Relaxed point defects in Ni8La11Sb11 (C2)

Each is one defect in a periodic cell, named by the atoms that it adds and removes. Nearby atoms may have rearranged, and its site needn't be the most stable one. Unless it was free, the lattice is the bulk crystal's, which may come from another functional.

One interstitial Sb atom (La33Ni24Sb34, charge +2, atomic moments summing to 0.9 μB), loosely relaxed in r2SCAN+rVV10:
91
Lattice="-7.3199 9.8263 0.0052 -7.3199 -9.8263 0.0052 -4.4051 0 16.0789" pbc="T T T"
La -2.037 -1.532 0.629
La -9.383 -4.808 0.674
La -9.38 1.751 0.654
Sb -9.681 -1.527 0.806
Sb -2.361 1.747 0.793
Sb -9.673 5.026 0.779
Ni -4.405 -0.021 1.442
Ni -11.73 -3.301 1.465
Ni -11.726 3.258 1.465
La -6.624 -1.794 2.012
La -13.958 1.488 2.047
La -6.648 4.761 2.027
Sb -13.878 -1.803 2.332
Sb -6.556 1.473 2.341
Sb -6.559 -5.084 2.364
Ni -8.803 -6.589 2.923
Ni -8.812 0.019 2.861
Ni -8.779 6.509 2.9
Sb -3.665 -1.787 3.389
Sb -11.047 -5.048 3.474
Sb -11.021 1.502 3.48
La -10.985 -1.771 3.799
La -3.63 1.527 3.79
La -10.931 4.785 3.775
Ni -13.196 -0.029 4.373
Ni -5.862 3.284 4.374
Ni -5.93 -3.245 4.582
Sb -7.97 -1.421 4.92
Sb -7.941 -8.127 5.091
La -8.251 -4.895 5.125
La -8.195 1.782 5.14
Sb -7.931 5.018 5.083
La -8.184 8.273 5.118
La -4.717 -1.242 6.335
La -12.32 -4.775 6.495
La -12.313 1.667 6.485
Sb -12.438 4.856 6.645
Sb -12.635 -1.524 6.66
Sb -5.289 1.861 6.67
Sb -6.958 -2.88 7.216
Ni -7.327 -6.638 7.304
Ni -7.312 -0.175 7.302
Ni -7.315 6.511 7.302
Sb -9.509 1.337 8.038
La -9.514 -8.387 8.062
Sb -9.578 -5.235 8.064
La -9.72 -1.846 8.144
La -9.47 4.708 8.067
Sb -9.505 7.886 8.057
Ni -11.892 6.562 8.691
Ni -11.744 -6.584 8.803
Ni -11.773 -0.031 8.807
Sb -13.783 1.741 9.427
Sb -6.451 5.057 9.425
La -14.058 -1.521 9.621
Sb -6.386 -1.374 9.594
La -6.742 1.801 9.611
La -6.78 -4.871 9.666
La -10.862 1.735 10.949
Sb -11.121 -8.094 11.008
La -10.87 -4.823 10.961
Sb -11.13 5.019 10.975
La -10.808 8.293 10.961
Sb -11.151 -1.535 11.054
Ni -13.204 -3.285 11.717
Ni -13.191 3.259 11.709
Ni -5.852 0.043 11.782
La -8.126 -1.784 12.3
La -15.425 1.495 12.281
La -8.107 4.774 12.272
Sb -8.048 -5.067 12.635
Sb -15.339 -1.788 12.62
Sb -8.031 1.495 12.61
Ni -10.255 6.515 13.142
Ni -10.261 -6.583 13.168
Ni -10.262 -0.032 13.167
Sb -12.509 -5.074 13.747
Sb -5.179 -1.802 13.717
Sb -12.504 1.469 13.739
La -12.41 4.766 14.031
La -12.42 -1.784 14.06
La -5.09 1.507 14.052
Ni -7.343 -3.308 14.62
Ni -14.659 -0.027 14.624
Ni -7.34 3.26 14.629
Sb -9.375 -1.525 15.284
Sb -16.697 1.744 15.289
Sb -9.377 5.023 15.276
La -9.69 -4.815 15.422
La -16.997 -1.541 15.409
La -9.686 1.745 15.41

La in place of one Ni atom (La34Ni23Sb33, charge +3), loosely relaxed in r2SCAN+rVV10:
90
Lattice="-7.3199 9.8263 0.0052 -7.3199 -9.8263 0.0052 -4.4051 0 16.0789" pbc="T T T"
La -9.379 -4.795 0.669
La -2.051 -1.536 0.668
La -9.357 1.742 0.657
Sb -9.679 -1.519 0.804
Sb -2.356 1.751 0.789
Sb -9.678 5.027 0.793
Ni -11.73 -3.301 1.467
Ni -4.39 -0.01 1.462
Ni -11.717 3.256 1.451
La -13.928 1.47 1.949
La -6.638 -1.769 2.02
La -6.658 4.768 2.031
Sb -6.533 -5.082 2.318
Sb -13.863 -1.809 2.344
Sb -6.554 1.482 2.344
Ni -8.808 -6.511 2.82
Ni -8.797 -0.017 2.928
Ni -8.804 6.524 2.927
Sb -11.015 1.491 3.443
Sb -11.041 -5.047 3.47
Sb -3.7 -1.762 3.468
La -10.943 -1.769 3.805
La -3.648 1.521 3.775
La -10.943 4.792 3.782
Ni -5.879 -3.205 4.29
Ni -13.083 -0.084 4.341
Ni -5.872 3.279 4.381
Sb -7.906 -8.173 4.852
La -8.229 -4.689 4.986
Sb -7.924 -1.493 5.081
La -8.214 1.769 5.118
Sb -7.961 5.022 5.081
La -8.195 8.267 5.124
La -12.171 1.635 6.424
La -12.4 -4.761 6.467
La -4.988 -1.426 6.463
Sb -12.472 5.227 6.644
Sb -12.598 -1.514 6.67
Sb -5.319 1.826 6.651
La -7.327 -6.57 7.302
Ni -7.301 0.024 7.295
Ni -7.328 6.551 7.301
Sb -9.505 1.401 8.047
Sb -9.526 7.973 8.047
Sb -9.73 -5.079 8.106
La -9.5 -1.785 8.051
La -9.495 4.764 8.062
La -9.8 -8.431 8.158
Ni -11.875 -6.597 8.837
Ni -11.62 -0.108 8.768
Ni -11.705 6.623 8.858
Sb -6.442 -1.451 9.417
Sb -6.487 5.069 9.431
La -14.045 -1.538 9.619
Sb -13.645 1.676 9.605
La -6.752 1.785 9.623
La -6.679 -4.655 9.749
La -10.907 -4.779 11.019
Sb -11.102 -1.527 11.009
La -10.777 1.738 10.998
Sb -11.081 5.026 11.014
La -10.847 8.305 10.976
Sb -11.148 -8.061 11.052
Ni -13.202 -3.261 11.725
Ni -5.863 0.011 11.711
Ni -13.137 3.333 11.799
La -8.097 -1.761 12.277
La -15.416 1.507 12.303
La -8.089 4.79 12.292
Sb -8.023 -5.046 12.623
Sb -15.341 -1.771 12.614
Sb -8.002 1.501 12.637
Ni -10.256 -6.576 13.162
Ni -10.246 -0.029 13.166
Ni -10.247 6.525 13.161
Sb -5.174 -1.787 13.742
Sb -12.486 1.481 13.742
Sb -12.508 -5.073 13.77
La -12.406 -1.769 14.048
La -5.086 1.495 14.062
La -12.393 4.782 14.059
Ni -7.33 -3.291 14.613
Ni -14.642 -0.017 14.62
Ni -7.328 3.254 14.636
Sb -9.367 -1.523 15.281
Sb -16.67 1.76 15.267
Sb -9.371 5.023 15.29
La -9.671 -4.8 15.407
La -16.987 -1.544 15.408
La -9.677 1.747 15.42

La in place of one Sb atom (La34Ni24Sb32, charge +2, atomic moments summing to 0.9 μB), loosely relaxed in r2SCAN+rVV10:
90
Lattice="-7.3199 9.8263 0.0052 -7.3199 -9.8263 0.0052 -4.4051 0 16.0789" pbc="T T T"
La -9.219 1.882 0.58
La -9.377 -4.786 0.684
La -2.04 -1.506 0.67
Sb -9.656 -1.495 0.828
Sb -2.416 1.78 0.784
Sb -9.665 5.087 0.781
Ni -4.371 0.002 1.441
Ni -11.699 -3.211 1.501
Ni -11.698 3.288 1.474
La -6.585 -1.76 2.043
La -6.634 4.82 2.05
La -6.834 -8.18 2.058
Sb -6.553 -4.997 2.342
Sb -6.498 1.511 2.346
Sb -13.814 -1.719 2.372
La -11.33 0.683 2.514
Ni -8.838 -6.561 2.948
Ni -8.617 -0.108 2.943
Ni -8.796 6.514 2.949
Sb -11.035 -5.114 3.5
Sb -3.681 -1.788 3.482
La -3.619 1.477 3.841
La -10.928 4.771 3.798
La -10.886 -1.985 3.992
Ni -5.813 -3.287 4.393
Ni -5.872 3.26 4.393
Ni -13.265 -0.058 4.479
Sb -7.944 -8.085 5.132
Sb -7.871 -1.547 5.125
La -8.175 1.731 5.122
Sb -7.925 5.005 5.092
La -8.152 -4.821 5.159
La -8.188 8.27 5.167
La -12.329 -4.806 6.527
La -4.968 -1.513 6.506
La -12.314 1.76 6.493
Sb -12.592 -1.508 6.715
Sb -5.265 1.776 6.668
Sb -12.563 5.046 6.662
Ni -7.283 -6.58 7.297
Ni -7.305 -0.006 7.289
Ni -7.322 6.51 7.312
Sb -9.514 -5.175 8.045
Sb -9.522 1.384 8.003
La -9.521 4.72 8.038
La -9.52 -8.37 8.083
La -9.507 -1.817 8.082
Sb -9.511 7.929 8.06
Ni -11.737 -6.576 8.786
Ni -11.726 -0.009 8.772
Ni -11.721 6.523 8.776
Sb -6.451 -1.48 9.41
Sb -13.778 1.793 9.425
Sb -6.465 5.063 9.433
La -6.721 -4.769 9.589
La -14.058 -1.491 9.625
La -6.736 1.786 9.595
La -10.847 1.764 10.915
Sb -11.123 -8.072 11.002
La -10.866 -4.8 10.951
Sb -11.122 -1.511 10.994
Sb -11.11 5.03 10.987
La -10.861 8.307 10.951
Ni -13.195 -3.256 11.714
Ni -5.871 0.019 11.698
Ni -13.191 3.279 11.69
La -8.102 -1.753 12.252
La -15.431 1.521 12.284
La -8.1 4.796 12.269
Sb -8.024 -5.04 12.6
Sb -15.343 -1.76 12.628
Sb -8.029 1.514 12.594
Ni -10.261 -0.001 13.142
Ni -10.264 -6.543 13.151
Ni -10.254 6.544 13.161
Sb -5.183 -1.755 13.732
Sb -12.491 1.503 13.696
Sb -12.504 -5.038 13.752
La -12.396 -1.75 14.035
La -5.095 1.531 14.023
La -12.406 4.815 14.021
Ni -7.325 -3.253 14.613
Ni -7.343 3.285 14.632
Ni -14.656 0.022 14.687
Sb -9.363 -1.494 15.269
Sb -16.688 1.766 15.345
Sb -9.376 5.057 15.291
La -9.668 -4.772 15.394
La -17.01 -1.523 15.397
La -9.683 1.773 15.381

La in place of one Sb atom (La34Ni24Sb32, charge +4, atomic moments summing to 0.9 μB), loosely relaxed in r2SCAN+rVV10:
90
Lattice="-7.3199 9.8263 0.0052 -7.3199 -9.8263 0.0052 -4.4051 0 16.0789" pbc="T T T"
La -9.175 1.892 0.537
La -9.378 -4.775 0.674
La -2.057 -1.511 0.665
Sb -9.677 -1.472 0.846
Sb -2.466 1.789 0.777
Sb -9.663 5.079 0.797
Ni -4.389 -0.002 1.448
Ni -11.744 3.315 1.426
Ni -11.699 -3.197 1.523
La -6.928 -8.208 1.974
La -6.626 4.81 2.049
La -6.598 -1.757 2.05
Sb -6.505 1.512 2.349
Sb -6.54 -5.032 2.366
Sb -13.811 -1.725 2.368
La -11.393 0.707 2.545
Ni -8.835 -6.551 2.941
Ni -8.663 -0.087 2.935
Ni -8.802 6.511 2.95
Sb -11.025 -5.121 3.498
Sb -3.681 -1.791 3.479
La -10.915 4.779 3.826
La -3.622 1.462 3.855
La -10.866 -2.038 4.002
Ni -5.803 -3.297 4.381
Ni -5.853 3.261 4.388
Ni -13.309 -0.065 4.459
Sb -7.901 -8.053 5.101
Sb -7.869 -1.538 5.122
La -8.157 1.737 5.135
Sb -7.899 5.018 5.092
La -8.151 -4.813 5.173
La -8.196 8.276 5.166
La -12.309 -4.812 6.53
La -4.954 -1.51 6.507
La -12.302 1.775 6.536
Sb -12.567 -1.493 6.706
Sb -5.256 1.777 6.676
Sb -12.558 5.051 6.672
Ni -7.282 -6.58 7.291
Ni -7.294 -0.005 7.287
Ni -7.311 6.516 7.304
Sb -9.51 1.376 8.003
La -9.514 4.72 8.042
La -9.517 -8.375 8.08
Sb -9.509 -5.177 8.051
La -9.495 -1.821 8.09
Sb -9.502 7.928 8.052
Ni -11.732 -6.576 8.788
Ni -11.718 -0.015 8.767
Ni -11.717 6.523 8.777
Sb -6.442 -1.476 9.412
Sb -13.773 1.794 9.426
Sb -6.447 5.076 9.43
La -6.722 -4.763 9.597
La -14.058 -1.487 9.632
La -6.732 1.785 9.597
La -10.839 1.76 10.909
La -10.855 8.308 10.948
Sb -11.123 -8.073 11.005
La -10.856 -4.797 10.956
Sb -11.119 -1.515 10.996
Sb -11.108 5.031 10.986
Ni -13.191 -3.26 11.714
Ni -5.868 0.024 11.703
Ni -13.194 3.272 11.694
La -8.101 -1.759 12.251
La -15.433 1.515 12.278
La -8.101 4.794 12.266
Sb -8.021 -5.048 12.611
Sb -15.344 -1.763 12.631
Sb -8.028 1.508 12.595
Ni -10.265 -0.007 13.143
Ni -10.268 -6.553 13.161
Ni -10.26 6.545 13.163
Sb -12.505 -5.042 13.75
Sb -5.181 -1.76 13.735
Sb -12.489 1.491 13.674
La -12.403 -1.754 14.033
La -5.102 1.529 14.016
La -12.397 4.812 14.014
Ni -7.325 -3.26 14.62
Ni -7.345 3.283 14.635
Ni -14.655 0.046 14.712
Sb -9.371 -1.496 15.273
Sb -9.375 5.059 15.288
La -9.673 -4.771 15.396
La -17.01 -1.527 15.393
Sb -16.677 1.757 15.357
La -9.703 1.774 15.37

La in place of one Sb atom (La34Ni24Sb32, charge +3, atomic moments summing to 1.5 μB), loosely relaxed in r2SCAN+rVV10:
90
Lattice="-7.3199 9.8263 0.0052 -7.3199 -9.8263 0.0052 -4.4051 0 16.0789" pbc="T T T"
La -9.176 1.876 0.539
La -9.376 -4.779 0.683
La -2.047 -1.506 0.668
Sb -9.661 -1.486 0.834
Sb -2.443 1.785 0.787
Sb -9.659 5.079 0.793
Ni -4.383 -0.003 1.446
Ni -11.738 3.348 1.408
Ni -11.697 -3.2 1.52
La -6.9 -8.215 2.038
La -6.59 -1.76 2.046
La -6.626 4.818 2.058
Sb -6.497 1.51 2.347
Sb -6.539 -5.033 2.369
Sb -13.819 -1.722 2.371
La -11.348 0.722 2.476
Ni -8.839 -6.543 2.946
Ni -8.638 -0.089 2.93
Ni -8.804 6.511 2.95
Sb -11.029 -5.092 3.508
Sb -3.682 -1.782 3.484
La -3.624 1.484 3.849
La -10.916 4.786 3.821
La -10.886 -1.97 4.001
Ni -5.806 -3.297 4.384
Ni -13.256 -0.037 4.448
Ni -5.86 3.268 4.391
Sb -7.945 -8.08 5.133
Sb -7.873 -1.544 5.121
La -8.163 1.732 5.129
Sb -7.915 5.009 5.095
La -8.16 -4.812 5.175
La -8.182 8.274 5.169
La -12.319 -4.799 6.531
La -4.969 -1.516 6.511
La -12.313 1.761 6.502
Sb -12.591 -1.505 6.711
Sb -5.263 1.776 6.674
Sb -12.561 5.045 6.668
Ni -7.285 -6.58 7.3
Ni -7.303 -0.009 7.287
Ni -7.318 6.511 7.309
Sb -9.52 1.377 7.997
La -9.516 4.716 8.04
La -9.518 -8.374 8.087
Sb -9.514 -5.177 8.051
La -9.507 -1.824 8.084
Sb -9.511 7.925 8.059
Ni -11.734 -6.579 8.792
Ni -11.724 -0.013 8.768
Ni -11.72 6.519 8.779
Sb -6.449 -1.482 9.411
Sb -13.776 1.788 9.424
Sb -6.46 5.065 9.434
La -6.725 -4.768 9.593
La -14.055 -1.492 9.619
La -6.738 1.786 9.594
La -10.843 1.759 10.907
La -10.86 8.304 10.95
Sb -11.123 -8.076 11.007
La -10.861 -4.801 10.954
Sb -11.119 -1.516 10.992
Sb -11.108 5.029 10.989
Ni -13.192 -3.26 11.716
Ni -5.869 0.022 11.702
Ni -13.192 3.276 11.692
La -8.1 -1.759 12.249
La -15.431 1.514 12.275
La -8.099 4.792 12.268
Sb -8.021 -5.046 12.608
Sb -15.344 -1.764 12.629
Sb -8.028 1.508 12.595
Ni -10.26 -0.01 13.139
Ni -10.265 -6.555 13.162
Ni -10.257 6.543 13.166
Sb -5.181 -1.761 13.735
Sb -12.486 1.492 13.676
Sb -12.503 -5.042 13.755
La -12.399 -1.755 14.032
La -5.098 1.525 14.028
La -12.398 4.811 14.014
Ni -7.322 -3.26 14.616
Ni -7.338 3.28 14.638
Ni -14.654 0.028 14.703
Sb -9.366 -1.495 15.27
Sb -9.373 5.054 15.293
La -9.672 -4.768 15.394
La -17.009 -1.528 15.399
Sb -16.676 1.756 15.357
La -9.688 1.77 15.374

La in place of one Sb atom (La34Ni24Sb32, charge +1, atomic moments summing to 0.7 μB), loosely relaxed in r2SCAN+rVV10:
90
Lattice="-7.3199 9.8263 0.0052 -7.3199 -9.8263 0.0052 -4.4051 0 16.0789" pbc="T T T"
La -9.223 1.876 0.605
La -9.38 -4.786 0.69
La -2.042 -1.511 0.68
Sb -9.643 -1.499 0.832
Sb -2.416 1.776 0.782
Sb -9.661 5.083 0.778
Ni -4.375 -0.001 1.445
Ni -11.702 -3.214 1.5
Ni -11.716 3.304 1.453
La -6.848 -8.184 2.037
La -6.584 -1.758 2.056
La -6.628 4.816 2.055
Sb -6.554 -4.998 2.341
Sb -13.823 -1.721 2.37
Sb -6.501 1.502 2.353
La -11.342 0.697 2.515
Ni -8.795 6.506 2.949
Ni -8.842 -6.553 2.956
Ni -8.662 -0.056 2.971
Sb -11.028 -5.099 3.509
Sb -3.678 -1.798 3.487
La -3.624 1.478 3.838
La -10.925 4.736 3.797
La -10.875 -1.956 3.989
Ni -5.809 -3.294 4.396
Ni -5.864 3.269 4.393
Ni -13.273 -0.046 4.471
Sb -7.946 -8.083 5.128
Sb -7.866 -1.545 5.113
La -8.188 1.735 5.131
Sb -7.92 5.009 5.094
La -8.152 -4.812 5.156
La -8.193 8.266 5.163
La -12.323 -4.801 6.523
La -4.969 -1.515 6.502
La -12.293 1.758 6.472
Sb -12.598 -1.508 6.712
Sb -5.265 1.774 6.667
Sb -12.554 5.04 6.66
Ni -7.283 -6.582 7.296
Ni -7.304 -0.019 7.301
Ni -7.318 6.513 7.316
Sb -9.512 -5.17 8.045
Sb -9.515 1.379 8.027
La -9.521 4.72 8.033
La -9.519 -8.37 8.069
La -9.509 -1.817 8.064
Sb -9.51 7.93 8.064
Ni -11.733 -6.576 8.786
Ni -11.726 -0.013 8.774
Ni -11.719 6.523 8.78
Sb -6.452 -1.485 9.412
Sb -13.777 1.79 9.416
Sb -6.466 5.06 9.433
La -6.719 -4.771 9.583
La -14.055 -1.492 9.623
La -6.731 1.78 9.594
La -10.864 -4.799 10.947
La -10.853 1.759 10.92
Sb -11.119 -8.073 10.999
Sb -11.118 -1.514 10.993
Sb -11.108 5.029 10.99
La -10.86 8.305 10.95
Ni -13.194 -3.255 11.714
Ni -5.869 0.018 11.699
Ni -13.191 3.279 11.688
La -8.1 -1.754 12.25
La -15.428 1.521 12.285
La -8.101 4.797 12.27
Sb -8.021 -5.036 12.592
Sb -15.343 -1.759 12.626
Sb -8.03 1.515 12.594
Ni -10.261 -6.541 13.144
Ni -10.26 -0.002 13.142
Ni -10.253 6.545 13.163
Sb -5.18 -1.754 13.736
Sb -12.491 1.503 13.704
Sb -12.505 -5.039 13.751
La -12.4 -1.747 14.04
La -5.091 1.533 14.022
La -12.406 4.813 14.022
Ni -7.324 -3.252 14.606
Ni -7.347 3.283 14.629
Ni -14.656 0.02 14.683
Sb -9.362 -1.498 15.269
Sb -16.691 1.763 15.334
Sb -9.378 5.056 15.293
La -9.665 -4.774 15.389
La -16.999 -1.523 15.406
La -9.689 1.767 15.394

La in place of one Sb atom (La34Ni24Sb32, charge +5, atomic moments summing to 0.3 μB), loosely relaxed in r2SCAN+rVV10:
90
Lattice="-7.3199 9.8263 0.0052 -7.3199 -9.8263 0.0052 -4.4051 0 16.0789" pbc="T T T"
La -9.158 1.889 0.497
La -9.37 -4.767 0.667
La -2.062 -1.511 0.656
Sb -9.679 -1.464 0.845
Sb -2.485 1.793 0.779
Sb -9.661 5.075 0.808
Ni -4.394 -0.004 1.445
Ni -11.753 3.333 1.405
Ni -11.696 -3.183 1.536
La -6.958 -8.221 1.974
La -6.597 -1.763 2.045
La -6.625 4.813 2.048
Sb -6.532 -5.058 2.397
Sb -13.808 -1.725 2.372
Sb -6.507 1.511 2.351
La -11.407 0.716 2.525
Ni -8.84 -6.546 2.939
Ni -8.661 -0.098 2.925
Ni -8.796 6.519 2.949
Sb -11.028 -5.127 3.493
Sb -3.685 -1.79 3.476
La -10.904 4.792 3.846
La -3.622 1.457 3.862
La -10.871 -2.043 4.013
Ni -5.805 -3.295 4.38
Ni -13.303 -0.061 4.45
Ni -5.849 3.266 4.383
Sb -7.902 -8.047 5.105
Sb -7.873 -1.53 5.13
La -8.161 1.748 5.136
Sb -7.891 5.025 5.095
La -8.151 -4.812 5.182
La -8.199 8.283 5.172
La -12.31 -4.812 6.537
La -4.955 -1.509 6.51
La -12.293 1.781 6.527
Sb -12.572 -1.49 6.712
Sb -5.26 1.779 6.678
Sb -12.561 5.057 6.679
Ni -7.279 -6.58 7.292
Ni -7.296 -0.002 7.287
Ni -7.311 6.519 7.305
Sb -9.508 1.376 8.002
La -9.51 4.72 8.048
La -9.512 -8.378 8.085
Sb -9.509 -5.183 8.053
La -9.496 -1.823 8.099
Sb -9.502 7.922 8.055
Ni -11.733 -6.581 8.788
Ni -11.716 -0.012 8.765
Ni -11.718 6.519 8.778
Sb -6.439 -1.475 9.411
Sb -13.766 1.795 9.423
Sb -6.445 5.078 9.431
La -6.723 -4.764 9.598
La -14.056 -1.488 9.633
La -6.736 1.788 9.597
La -10.832 1.763 10.902
La -10.859 8.307 10.946
Sb -11.127 -8.074 11.008
La -10.857 -4.799 10.956
Sb -11.123 -1.514 10.997
Sb -11.107 5.03 10.986
Ni -13.192 -3.262 11.717
Ni -5.869 0.029 11.704
Ni -13.193 3.274 11.694
La -8.102 -1.761 12.247
La -15.436 1.514 12.27
La -8.102 4.788 12.261
Sb -8.017 -5.055 12.622
Sb -15.345 -1.768 12.632
Sb -8.023 1.503 12.598
Ni -10.265 -0.011 13.14
Ni -10.27 -6.554 13.164
Ni -10.263 6.546 13.163
Sb -5.18 -1.766 13.732
Sb -12.484 1.485 13.655
Sb -12.502 -5.044 13.753
La -12.401 -1.76 14.035
La -5.099 1.522 14.022
La -12.393 4.816 14.007
Ni -7.328 -3.266 14.62
Ni -7.337 3.278 14.636
Ni -14.657 0.04 14.709
Sb -9.373 -1.496 15.274
Sb -9.368 5.061 15.286
La -9.684 -4.764 15.396
La -17.012 -1.53 15.39
Sb -16.666 1.753 15.363
La -9.697 1.775 15.359

Ni in place of one La atom (La32Ni25Sb33, charge +1), loosely relaxed in r2SCAN+rVV10:
90
Lattice="-7.3199 9.8263 0.0052 -7.3199 -9.8263 0.0052 -4.4051 0 16.0789" pbc="T T T"
La -2.048 -1.52 0.676
La -9.37 1.73 0.672
Sb -9.649 -1.558 0.801
Sb -2.392 1.81 0.813
Sb -9.668 5.042 0.793
Ni -10.543 -5.647 1.005
Ni -11.619 -3.356 1.447
Ni -4.363 0.004 1.455
Ni -11.711 3.272 1.475
La -6.669 -1.806 2.025
La -13.91 1.546 2.035
La -6.624 4.76 2.031
Sb -6.567 -5.034 2.308
Sb -13.833 -1.786 2.348
Sb -6.55 1.468 2.357
Ni -8.827 -6.497 2.823
Ni -8.79 -0.011 2.938
Ni -8.755 6.566 2.919
Sb -11.001 -5.067 3.406
Sb -3.701 -1.766 3.474
Sb -11.001 1.524 3.489
La -10.909 -1.718 3.796
La -3.633 1.495 3.831
La -10.937 4.797 3.811
Ni -5.837 -3.271 4.393
Ni -13.178 0.029 4.379
Ni -5.795 3.324 4.381
Sb -7.911 -8.04 5.054
La -8.135 -4.77 5.122
Sb -7.918 -1.505 5.1
La -8.166 1.768 5.15
Sb -7.913 5.044 5.084
La -8.174 8.313 5.13
La -12.299 -4.766 6.475
La -4.987 -1.488 6.496
La -12.296 1.796 6.487
Sb -12.566 -1.473 6.655
Sb -5.253 1.799 6.673
Sb -12.562 5.082 6.674
Ni -7.31 -6.557 7.281
Ni -7.3 0.003 7.315
Ni -7.286 6.558 7.291
La -9.513 -8.341 8.041
Sb -9.51 -5.145 8.023
Sb -9.509 1.407 8.049
La -9.499 4.759 8.037
Sb -9.505 7.959 8.039
La -9.508 -1.79 8.06
Ni -11.715 -6.554 8.771
Ni -11.719 -0.001 8.773
Ni -11.708 6.544 8.787
Sb -6.449 -1.472 9.423
Sb -13.765 1.804 9.409
Sb -6.442 5.081 9.399
La -6.717 -4.757 9.594
La -14.033 -1.483 9.594
La -6.717 1.795 9.601
Sb -11.097 -8.062 10.982
La -10.856 -4.79 10.958
Sb -11.111 -1.513 11.007
La -10.848 1.755 10.951
Sb -11.093 5.03 10.996
La -10.854 8.312 10.951
Ni -13.194 -3.257 11.683
Ni -5.86 0.029 11.701
Ni -13.167 3.297 11.697
La -8.092 -1.756 12.275
La -15.402 1.526 12.261
La -8.049 4.798 12.263
Sb -8.009 -5.037 12.615
Sb -15.328 -1.765 12.607
Sb -8.011 1.519 12.638
Ni -10.242 -6.563 13.141
Ni -10.242 6.578 13.131
Ni -10.24 -0.014 13.164
Sb -12.491 1.484 13.738
Sb -12.502 -5.041 13.786
Sb -5.166 -1.761 13.754
La -5.053 1.552 14.012
La -12.371 4.795 14.041
La -12.418 -1.81 14.086
Ni -7.315 -3.273 14.63
Ni -14.648 -0.013 14.62
Ni -7.299 3.307 14.722
Sb -9.368 -1.508 15.287
Sb -16.676 1.775 15.276
Sb -9.296 5.028 15.334
La -9.721 -4.787 15.424
La -16.95 -1.495 15.425
La -9.688 1.765 15.432

Ni in place of one La atom (La32Ni25Sb33, charge +3), relaxed in r2SCAN+rVV10:
90
Lattice="-7.3199 9.8263 0.0052 -7.3199 -9.8263 0.0052 -4.4051 0 16.0789" pbc="T T T"
La -9.358 -4.797 0.689
La -2.035 -1.523 0.661
La -9.352 1.752 0.673
Sb -9.675 -1.513 0.833
Sb -2.341 1.766 0.794
Sb -9.65 5.031 0.808
Ni -11.715 -3.309 1.489
Ni -4.394 0 1.472
Ni -11.682 3.259 1.484
La -6.633 -1.793 2.05
La -13.942 1.505 2.053
La -6.595 4.767 2.052
Sb -6.509 -5.074 2.382
Sb -13.835 -1.797 2.367
Sb -6.526 1.468 2.368
Ni -8.779 -6.554 2.919
Ni -8.753 -0.005 2.94
Ni -8.772 6.593 2.868
Sb -11.006 -5.03 3.525
Sb -3.681 -1.762 3.474
Sb -10.988 1.493 3.485
La -3.602 1.547 3.81
La -10.893 4.795 3.838
La -10.961 -1.807 3.891
Ni -5.821 -3.256 4.407
Ni -13.163 0.016 4.42
Ni -5.751 3.434 4.594
Sb -7.911 -8.05 5.087
Sb -7.902 -1.502 5.095
La -8.169 8.35 5.135
La -8.219 -4.784 5.167
La -8.172 1.784 5.166
Sb -7.795 5.066 5.169
La -4.966 -1.483 6.48
La -12.302 1.784 6.491
Sb -12.575 -1.503 6.681
Sb -5.273 1.85 6.686
Sb -12.568 5.088 6.668
Ni -6.219 4.167 6.971
Ni -7.325 -6.56 7.309
Ni -7.288 -0.009 7.297
Ni -7.203 6.495 7.283
Sb -9.621 -5.164 7.972
La -9.597 -1.869 8.019
Sb -9.527 1.342 8.037
La -9.5 4.688 8.049
Sb -9.468 7.891 8.026
La -9.469 -8.333 8.055
Ni -11.825 -6.488 8.701
Ni -11.752 -0.006 8.78
Ni -11.726 6.566 8.762
Sb -6.45 -1.468 9.391
Sb -13.76 1.818 9.42
Sb -6.419 5.089 9.35
La -6.775 -4.762 9.569
La -14.033 -1.467 9.616
La -6.775 1.79 9.594
La -10.812 -4.784 10.931
La -10.851 1.77 10.947
La -10.853 8.307 10.927
Sb -11.135 -8.047 10.956
Sb -11.114 -1.512 10.992
Sb -11.128 5.042 10.968
Ni -13.174 -3.251 11.709
Ni -5.859 0.022 11.673
Ni -13.197 3.297 11.686
La -8.092 4.787 12.242
La -8.09 -1.757 12.254
La -15.419 1.523 12.27
Sb -8.01 -5.04 12.61
Sb -15.343 -1.769 12.608
Sb -8.021 1.5 12.607
Ni -10.257 -6.566 13.14
Ni -10.245 6.538 13.139
Ni -10.254 -0.013 13.163
Sb -12.495 -5.066 13.716
Sb -5.169 -1.782 13.714
Sb -12.497 1.486 13.731
La -12.405 -1.771 14.05
La -5.079 1.512 14.027
La -12.387 4.787 14.031
Ni -7.322 -3.288 14.618
Ni -14.65 -0.007 14.63
Ni -7.325 3.272 14.62
Sb -9.361 -1.517 15.277
Sb -16.68 1.758 15.284
Sb -9.353 5.04 15.274
La -9.665 -4.805 15.418
La -16.986 -1.531 15.419
La -9.664 1.755 15.409
